Relaxed structures from a DFT study of interstitial H in amorphous Ga2O3

They can include metastable forms and reference structures, such as a clean host or a free molecule. Learned potentials proposed many of the starting structures, and made any amorphous part.

A periodic cell (Ga72HO108, charge -1), relaxed in HSE06:
181
Lattice="12.8193 0 0 0 12.8193 0 0 0 12.8193" pbc="T T T"
O 12.141 9.758 0.029
O 3.882 7.923 0.101
Ga 8.322 9.408 0.12
O 10.637 2.297 0.271
Ga 11.51 3.906 0.317
O 2.806 12.609 0.275
O 8.059 3.793 0.537
Ga 6.529 1.778 0.644
O 1.79 9.834 0.592
O 5.755 0.1 0.676
Ga 1.642 1.142 0.684
O 8.165 11.171 0.706
O 10.515 12.248 0.845
Ga 1.922 4.596 0.862
Ga 4.792 6.448 0.921
O 0.488 7.421 0.924
Ga 3.188 10.981 1.072
O 0.123 0.346 1.417
O 2.06 2.76 1.435
O 6.584 5.59 1.368
O 8.504 8.227 1.415
Ga 11.211 1.117 1.58
Ga 11.602 6.789 1.588
O 10.963 5.031 1.698
Ga 0.205 9.203 1.744
O 3.603 5.375 1.771
Ga 7.333 7.117 2.089
O 5.597 7.789 2.133
O 4.844 10.722 2.072
Ga 9.116 12.006 2.148
Ga 7.277 4.048 2.293
O 11.287 8.47 2.293
O 6.556 2.347 2.37
O 12.042 2.764 2.478
Ga 5.582 12.405 2.547
O 1.173 4.883 2.573
O 12.456 10.619 2.848
O 9.856 0.794 2.939
O 4.352 0.994 2.902
O 2.405 11.354 2.889
Ga 1.07 2.986 3.03
Ga 0.545 12.204 3.015
H 12.332 6.506 3.138
O 1.47 8.437 3.07
Ga 5.36 9.314 3.126
O 7.349 12.24 3.063
Ga 10.784 3.934 3.327
O 8.828 4.003 3.322
O 1.63 0.986 3.467
Ga 1.142 6.6 3.521
O 9.464 10.776 3.514
Ga 5.077 2.579 3.593
O 5.707 4.416 3.62
Ga 3.941 5.147 3.57
Ga 10.922 9.591 3.704
O 7.852 6.669 3.804
Ga 2.298 9.715 4.045
O 6.964 9.448 4.086
Ga 3.188 12.812 4.058
O 3.416 3.442 4.158
O 4.057 9.062 4.38
O 2.816 6.293 4.479
Ga 7.846 11.064 4.45
O 12.417 0.052 4.559
O 4.87 12.039 4.555
Ga 8.669 5.24 4.664
O 10.525 5.364 4.739
Ga 9.717 1.236 4.751
O 10.894 2.7 4.875
O 0.936 3.076 4.923
Ga 8.116 8.168 4.856
O 9.934 8.268 4.863
O 1.665 10.847 5.248
Ga 0.836 1.208 5.309
O 5.717 2.057 5.288
O 0.395 6.892 5.3
O 11.603 10.028 5.436
Ga 5.848 0.272 5.693
O 2.525 0.57 5.799
O 8.399 2.066 5.763
Ga 2.526 3.574 5.771
Ga 11.616 6.285 5.909
Ga 11.75 11.798 5.881
O 7.418 12.173 5.868
O 10.074 12.599 5.933
O 7.564 4.915 6.052
Ga 4.243 8.704 6.192
Ga 6.552 3.347 6.296
O 8.593 9.953 6.313
Ga 1.906 6.797 6.378
Ga 11.605 3.155 6.491
O 7.324 7.63 6.461
O 2.451 8.573 6.484
Ga 10.386 9.176 6.561
O 12.344 4.784 6.816
O 5.503 9.854 6.846
O 12.816 1.814 6.944
O 2.395 5.053 6.897
O 5.231 4.528 7.037
Ga 6.346 6.089 7.044
Ga 1.55 10.513 7.002
O 3.208 2.658 7.246
O 10.84 7.415 7.229
Ga 8.821 11.745 7.23
O 4.798 7.254 7.253
O 0.147 11.856 7.265
O 4.995 0.24 7.394
Ga 7.216 9.261 7.427
Ga 3.178 0.791 7.507
Ga 8.829 2.084 7.537
O 10.349 3.075 7.892
O 10.45 10.555 7.938
O 3.115 11.218 7.861
Ga 5.261 11.333 7.935
O 7.237 2.871 7.982
O 0.947 6.827 8.166
O 8.918 0.433 8.343
Ga 3.654 4.204 8.262
O 7.213 11.095 8.322
Ga 0.547 5.04 8.399
O 0.627 9.783 8.494
Ga 0.192 1.242 8.673
Ga 12.042 11.068 8.836
O 6.772 5.824 8.871
O 1.991 0.787 9.002
Ga 10.883 6.872 9.01
Ga 4.29 7.384 9.04
O 11.674 0.11 9.167
O 7.55 8.766 9.188
O 1.734 4.045 9.342
Ga 6.656 3.986 9.309
O 11.689 5.223 9.335
O 2.925 8.566 9.273
O 3.68 5.727 9.441
Ga 0.938 8.198 9.382
Ga 3.15 10.343 9.496
O 4.904 3.371 9.572
O 4.992 10.623 9.642
Ga 10.887 3.567 9.732
Ga 10.041 0.541 9.8
O 12.483 2.616 9.847
O 9.33 6.722 9.925
O 11.857 8.065 10.01
Ga 7.341 7.141 10.099
Ga 6.884 10.327 10.074
O 9.709 2.236 10.347
O 5.424 7.808 10.396
O 2.103 11.238 10.7
Ga 2.385 0.224 10.825
O 7.605 3.855 10.833
O 12.192 10.97 10.765
O 4.214 0.648 10.886
Ga 1.13 3.192 10.945
O 6.76 11.965 11.024
Ga 4.485 2.476 11.129
O 9.625 12.142 11.064
Ga 3.548 5.209 11.185
O 1.274 8.513 11.2
O 2.987 3.471 11.567
O 10.323 4.362 11.607
Ga 9.513 6.026 11.641
O 1.286 1.407 11.661
Ga 11.287 8.475 11.729
Ga 0.852 10.253 11.745
O 7.712 6.414 11.819
O 6.868 9.354 11.787
O 9.788 9.591 11.825
Ga 5.051 8.903 11.873
Ga 5.131 12.17 11.921
Ga 9.037 2.816 12.034
O 5.107 5.575 12.082
Ga 8.154 12.369 12.13
Ga 10.868 11.171 12.155
Ga 6.777 4.723 12.291
O 2.256 5.89 12.306
O 4.311 10.564 12.261
O 5.601 2.945 12.457
O 0.386 4.037 12.479
O 8.074 1.28 12.606
O 10.791 6.953 12.614
Ga 1.991 7.702 12.704

A periodic cell (Ga72HO108, charge -1), relaxed in r2SCAN:
181
Lattice="12.8193 0 0 0 12.8193 0 0 0 12.8193" pbc="T T T"
O 3.872 7.95 0.137
Ga 8.309 9.394 0.139
O 12.091 9.689 0.083
O 10.674 2.277 0.245
Ga 11.551 3.881 0.271
O 2.796 12.624 0.271
O 8.162 3.822 0.564
O 1.773 9.819 0.587
O 5.777 0.083 0.688
Ga 1.634 1.162 0.713
Ga 6.547 1.762 0.691
O 8.158 11.162 0.721
Ga 1.927 4.632 0.841
Ga 4.819 6.473 0.925
O 10.518 12.247 0.866
O 0.532 7.352 0.957
Ga 3.18 10.98 1.065
Ga 11.564 6.816 1.34
O 0.126 0.301 1.403
O 2.087 2.811 1.436
O 6.618 5.552 1.404
O 8.609 8.202 1.422
Ga 11.226 1.121 1.593
O 11.061 5.085 1.589
O 3.638 5.399 1.8
Ga 0.252 9.133 1.778
Ga 7.402 7.091 2.078
O 5.673 7.812 2.073
O 4.849 10.713 2.051
Ga 9.111 12.02 2.163
Ga 7.452 4.032 2.345
O 6.705 2.315 2.416
O 12.125 2.756 2.41
O 1.141 5.018 2.547
O 11.518 8.183 2.545
Ga 5.605 12.375 2.562
O 12.446 10.546 2.841
O 9.844 0.827 2.922
O 4.393 1.004 2.863
O 2.404 11.347 2.867
Ga 1.127 2.985 3.029
O 1.634 8.426 3.017
Ga 0.541 12.157 3.006
Ga 5.391 9.313 3.104
O 7.367 12.231 3.094
Ga 11.064 4.045 3.337
O 1.647 0.979 3.42
O 9.017 4.143 3.393
Ga 1.6 6.605 3.457
O 9.507 10.784 3.502
Ga 5.168 2.543 3.584
O 5.865 4.352 3.646
Ga 4.169 5.125 3.567
Ga 10.929 9.54 3.73
O 7.82 6.643 3.818
Ga 3.197 0.023 4.032
O 3.495 3.458 4.127
O 6.973 9.466 4.066
Ga 2.353 9.737 4.061
O 4.1 9.095 4.376
O 12.428 0.032 4.529
O 3.159 6.351 4.462
Ga 7.901 11.052 4.494
O 4.852 12.03 4.536
Ga 9.68 1.275 4.739
Ga 8.631 5.253 4.799
Ga 8.072 8.154 4.846
O 9.861 8.363 4.814
O 10.929 2.636 4.905
O 1.012 3.062 4.892
O 0.521 6.692 5.026
Ga 11.912 5.498 5.06
O 1.639 10.869 5.22
Ga 0.836 1.202 5.296
O 5.655 2.029 5.323
O 11.611 10.031 5.465
Ga 5.821 0.244 5.709
O 2.531 0.571 5.782
O 8.359 2.114 5.754
Ga 2.599 3.574 5.751
O 10.118 5.754 5.752
Ga 11.71 11.817 5.871
O 7.408 12.202 5.88
O 10.039 12.622 5.914
O 7.387 4.9 6.06
Ga 4.218 8.67 6.177
O 8.546 10.005 6.306
Ga 6.435 3.334 6.351
H 10.131 6.552 6.425
Ga 1.815 6.804 6.396
O 2.393 8.569 6.384
O 7.26 7.636 6.452
Ga 11.56 3.051 6.556
Ga 10.336 9.213 6.566
O 12.441 4.638 6.693
O 2.381 5.071 6.85
O 5.458 9.843 6.861
O 0.015 1.757 6.951
Ga 1.5 10.54 6.979
O 5.127 4.518 7.092
Ga 6.269 6.087 7.062
O 3.187 2.647 7.258
O 4.74 7.248 7.269
O 10.505 7.581 7.342
Ga 8.803 11.764 7.252
O 0.119 11.88 7.26
O 4.977 0.236 7.412
Ga 7.191 9.261 7.425
Ga 3.154 0.775 7.513
Ga 8.77 2.092 7.532
O 10.317 3.029 7.928
O 10.399 10.652 7.937
O 3.067 11.239 7.852
Ga 5.232 11.325 7.949
O 7.178 2.861 8.02
O 0.881 6.832 8.098
Ga 3.58 4.208 8.297
Ga 0.499 5.019 8.308
O 7.177 11.099 8.334
O 8.893 0.45 8.36
O 0.591 9.794 8.477
Ga 0.208 1.231 8.695
Ga 12.007 11.077 8.829
O 6.713 5.832 8.895
O 2.002 0.793 9.043
Ga 10.799 6.881 8.959
Ga 4.255 7.406 9.055
O 11.644 5.225 9.229
O 2.87 8.582 9.219
O 7.515 8.765 9.198
O 11.704 0.105 9.251
O 1.718 4.057 9.293
Ga 0.894 8.193 9.349
Ga 6.632 3.999 9.351
O 3.625 5.757 9.452
Ga 3.094 10.361 9.492
O 4.876 3.409 9.639
Ga 10.871 3.582 9.734
O 4.944 10.63 9.664
Ga 10.037 0.554 9.801
O 12.48 2.635 9.839
O 9.273 6.688 9.93
O 11.842 8.044 9.95
Ga 7.319 7.139 10.117
Ga 6.863 10.326 10.081
O 9.693 2.243 10.357
O 5.383 7.819 10.42
O 2.042 11.242 10.712
O 12.121 10.858 10.776
Ga 2.382 0.224 10.881
O 4.218 0.662 10.911
Ga 1.145 3.204 10.915
O 7.602 3.87 10.873
O 6.753 11.967 11.024
O 9.621 12.166 11.079
Ga 4.494 2.485 11.189
Ga 3.586 5.214 11.187
O 1.242 8.499 11.187
O 2.982 3.487 11.582
O 10.353 4.368 11.58
Ga 9.477 5.998 11.623
Ga 11.243 8.56 11.601
O 1.274 1.431 11.684
O 6.849 9.356 11.813
O 9.732 9.628 11.791
Ga 0.812 10.232 11.768
O 7.692 6.438 11.867
Ga 5.034 8.92 11.893
Ga 5.131 12.175 11.928
Ga 9.06 2.802 12.047
O 5.13 5.589 12.099
Ga 8.142 12.365 12.142
Ga 10.837 11.181 12.184
O 2.289 5.908 12.299
O 4.277 10.58 12.259
O 0.419 4.069 12.444
Ga 6.796 4.725 12.357
O 5.605 2.959 12.539
O 10.759 7.024 12.493
O 8.08 1.281 12.622
Ga 2.001 7.709 12.68

A periodic cell (Ga72HO108, charge -1), relaxed in HSE06:
181
Lattice="12.8193 0 0 0 12.8193 0 0 0 12.8193" pbc="T T T"
O 3.871 7.939 0.124
Ga 8.3 9.41 0.131
O 12.093 9.692 0.079
O 10.665 2.295 0.255
Ga 11.544 3.894 0.257
O 2.791 12.623 0.285
O 8.152 3.826 0.556
O 1.771 9.826 0.594
O 5.774 0.088 0.687
Ga 1.629 1.16 0.705
Ga 6.545 1.764 0.685
O 8.168 11.178 0.708
Ga 1.926 4.63 0.85
Ga 4.819 6.467 0.92
O 10.521 12.254 0.858
O 0.527 7.363 0.953
Ga 3.175 10.985 1.071
Ga 11.565 6.825 1.339
O 0.124 0.317 1.416
O 2.067 2.808 1.435
O 6.623 5.566 1.397
O 8.573 8.215 1.409
Ga 11.221 1.128 1.589
O 11.083 5.09 1.586
O 3.649 5.375 1.781
Ga 0.25 9.136 1.781
Ga 7.385 7.104 2.085
O 5.653 7.81 2.085
O 4.836 10.716 2.066
Ga 9.117 12.02 2.156
Ga 7.45 4.038 2.336
O 6.712 2.319 2.405
O 12.115 2.756 2.421
O 11.51 8.192 2.539
O 1.154 5.021 2.554
Ga 5.606 12.376 2.559
O 12.449 10.548 2.84
O 9.854 0.817 2.925
O 4.407 1.011 2.869
O 2.4 11.352 2.884
Ga 1.108 2.982 3.025
O 1.623 8.421 3.028
Ga 0.541 12.159 3.009
Ga 5.377 9.312 3.113
O 7.367 12.225 3.08
Ga 11.059 4.05 3.331
O 1.65 0.981 3.424
O 9.017 4.167 3.383
Ga 4.178 5.114 3.544
Ga 1.616 6.602 3.475
O 9.499 10.781 3.491
Ga 5.191 2.542 3.592
O 5.876 4.35 3.623
Ga 10.923 9.543 3.729
O 7.824 6.659 3.818
Ga 3.205 0.036 4.025
O 3.527 3.459 4.143
O 6.963 9.471 4.069
Ga 2.345 9.739 4.059
O 3.188 6.347 4.431
O 4.088 9.101 4.387
O 12.446 0.026 4.54
Ga 7.896 11.055 4.479
O 4.857 12.047 4.532
Ga 9.696 1.266 4.741
Ga 8.632 5.269 4.792
O 9.848 8.376 4.815
O 10.932 2.635 4.91
O 1.032 3.06 4.886
Ga 8.063 8.165 4.851
O 0.533 6.673 5.038
Ga 11.92 5.487 5.07
O 1.618 10.833 5.237
Ga 0.85 1.202 5.293
O 5.683 2.03 5.328
O 11.594 10.033 5.46
Ga 5.827 0.243 5.712
Ga 2.607 3.596 5.744
O 10.123 5.766 5.744
O 2.535 0.56 5.781
O 8.378 2.102 5.752
Ga 11.718 11.811 5.872
O 7.413 12.197 5.869
O 10.048 12.614 5.91
O 7.384 4.907 6.044
Ga 4.213 8.655 6.182
O 8.54 10.003 6.315
Ga 6.443 3.342 6.357
H 10.134 6.553 6.412
Ga 1.791 6.804 6.43
O 2.399 8.543 6.413
O 7.256 7.643 6.452
Ga 11.57 3.037 6.556
Ga 10.328 9.215 6.565
O 12.45 4.623 6.702
O 2.403 5.085 6.845
O 0.024 1.747 6.946
O 5.446 9.836 6.862
Ga 1.499 10.535 6.995
O 5.144 4.519 7.104
Ga 6.279 6.09 7.068
Ga 8.803 11.761 7.244
O 3.185 2.663 7.25
O 4.756 7.25 7.285
O 10.513 7.589 7.344
O 0.113 11.866 7.269
O 4.963 0.221 7.403
Ga 7.18 9.268 7.425
Ga 3.159 0.803 7.502
Ga 8.778 2.085 7.525
O 10.327 3.01 7.927
O 10.399 10.651 7.936
O 3.067 11.205 7.863
Ga 5.205 11.312 7.948
O 7.197 2.871 8.014
O 0.867 6.821 8.123
Ga 3.586 4.216 8.294
Ga 0.478 5.013 8.331
O 7.157 11.101 8.329
O 8.901 0.446 8.352
O 0.589 9.789 8.49
Ga 0.21 1.223 8.689
Ga 12.002 11.073 8.833
O 6.73 5.828 8.894
O 2.007 0.786 9.027
Ga 10.794 6.892 8.96
Ga 4.254 7.4 9.062
O 11.62 5.223 9.224
O 2.865 8.565 9.244
O 7.499 8.77 9.195
O 11.708 0.104 9.253
Ga 6.634 3.996 9.346
O 1.715 4.07 9.297
Ga 0.887 8.192 9.363
O 3.64 5.747 9.462
Ga 3.086 10.344 9.502
O 4.884 3.395 9.627
Ga 10.874 3.571 9.729
O 4.933 10.624 9.667
Ga 10.04 0.552 9.794
O 12.491 2.639 9.824
O 9.274 6.712 9.935
O 11.842 8.033 9.969
Ga 7.317 7.144 10.11
Ga 6.846 10.329 10.073
O 9.71 2.238 10.364
O 5.383 7.82 10.42
O 2.046 11.24 10.721
O 12.123 10.864 10.781
Ga 2.384 0.222 10.867
O 4.213 0.66 10.922
Ga 1.149 3.203 10.915
O 7.598 3.862 10.868
O 6.746 11.963 11.027
O 9.621 12.173 11.076
Ga 4.499 2.483 11.179
Ga 3.582 5.21 11.196
O 1.241 8.501 11.197
O 2.988 3.481 11.568
O 10.347 4.374 11.575
Ga 9.475 6.004 11.616
Ga 11.239 8.561 11.612
O 1.284 1.427 11.675
O 7.691 6.427 11.847
O 6.843 9.362 11.808
O 9.736 9.635 11.8
Ga 0.81 10.23 11.774
Ga 5.032 8.921 11.89
Ga 5.129 12.173 11.934
Ga 9.053 2.806 12.043
O 5.128 5.581 12.099
Ga 8.141 12.374 12.129
Ga 10.834 11.186 12.18
Ga 6.796 4.725 12.348
O 2.285 5.901 12.306
O 4.283 10.579 12.271
O 0.418 4.061 12.441
O 5.608 2.951 12.525
O 10.745 7.03 12.5
O 8.072 1.286 12.609
Ga 1.997 7.703 12.68
